Relaxed structures: LaCoPoO6

Biaxial strain was applied to LaCoPoO6 in the (0001) plane. Positive strain is tensile. Indices refer to the conventional cell of the ordered crystal (P312). The atoms and the rest of the lattice relaxed, so that the only stress is the imposed one.

LaCoPoO6 (P312), +1.5% biaxial strain in the (0001) plane, relaxed in r2SCAN:
{"group": "P312", "cell": {"a": 5.268, "c": 5.168}, "sites": [["Co", "1d", "1/3", "2/3", 0.5], ["La", "1a", 0, 0, 0], ["O", "6l", 0.0241, 0.3811, 0.7105], ["Po", "1f", "2/3", "1/3", 0.5]]}

LaCoPoO6 (P312), +1.5% biaxial strain in the (0001) plane, relaxed in PBEsol:
{"group": "P312", "cell": {"a": 5.288, "c": 5.075}, "sites": [["Co", "1d", "1/3", "2/3", 0.5], ["La", "1a", 0, 0, 0], ["O", "6l", 0.0327, 0.3822, 0.7119], ["Po", "1f", "2/3", "1/3", 0.5]]}

LaCoPoO6 (P312), +3% biaxial strain in the (0001) plane, relaxed in r2SCAN:
{"group": "P312", "cell": {"a": 5.346, "c": 5.083}, "sites": [["Co", "1d", "1/3", "2/3", 0.5], ["La", "1a", 0, 0, 0], ["O", "6l", 0.0241, 0.3818, 0.7115], ["Po", "1f", "2/3", "1/3", 0.5]]}

LaCoPoO6 (P312), +3% biaxial strain in the (0001) plane, relaxed in PBEsol:
{"group": "P312", "cell": {"a": 5.366, "c": 4.987}, "sites": [["Co", "1d", "1/3", "2/3", 0.5], ["La", "1a", 0, 0, 0], ["O", "6l", 0.0333, 0.3832, 0.7128], ["Po", "1f", "2/3", "1/3", 0.5]]}

LaCoPoO6 (P312), +4.5% biaxial strain in the (0001) plane, relaxed in r2SCAN:
{"group": "P312", "cell": {"a": 5.424, "c": 4.997}, "sites": [["Co", "1d", "1/3", "2/3", 0.5], ["La", "1a", 0, 0, 0], ["O", "6l", 0.024, 0.3821, 0.7125], ["Po", "1f", "2/3", "1/3", 0.5]]}

LaCoPoO6 (P312), +4.5% biaxial strain in the (0001) plane, relaxed in PBEsol:
{"group": "P312", "cell": {"a": 5.444, "c": 4.896}, "sites": [["Co", "1d", "1/3", "2/3", 0.5], ["La", "1a", 0, 0, 0], ["O", "6l", 0.0341, 0.3837, 0.7137], ["Po", "1f", "2/3", "1/3", 0.5]]}

LaCoPoO6 (P312), +4.5% biaxial strain in the (0001) plane, other dimensions held, relaxed in r2SCAN:
{"group": "P312", "cell": {"a": 5.424, "c": 5.253}, "sites": [["Co", "1d", "1/3", "2/3", 0.5], ["La", "1a", 0, 0, 0], ["O", "6l", 0.0233, 0.3806, 0.7059], ["Po", "1f", "2/3", "1/3", 0.5]]}

LaCoPoO6 (P312), +4.5% biaxial strain in the (0001) plane, other dimensions held, relaxed in PBEsol:
{"group": "P312", "cell": {"a": 5.444, "c": 5.169}, "sites": [["Co", "1d", "1/3", "2/3", 0.5], ["La", "1a", 0, 0, 0], ["O", "6l", 0.0334, 0.3823, 0.7067], ["Po", "1f", "2/3", "1/3", 0.5]]}
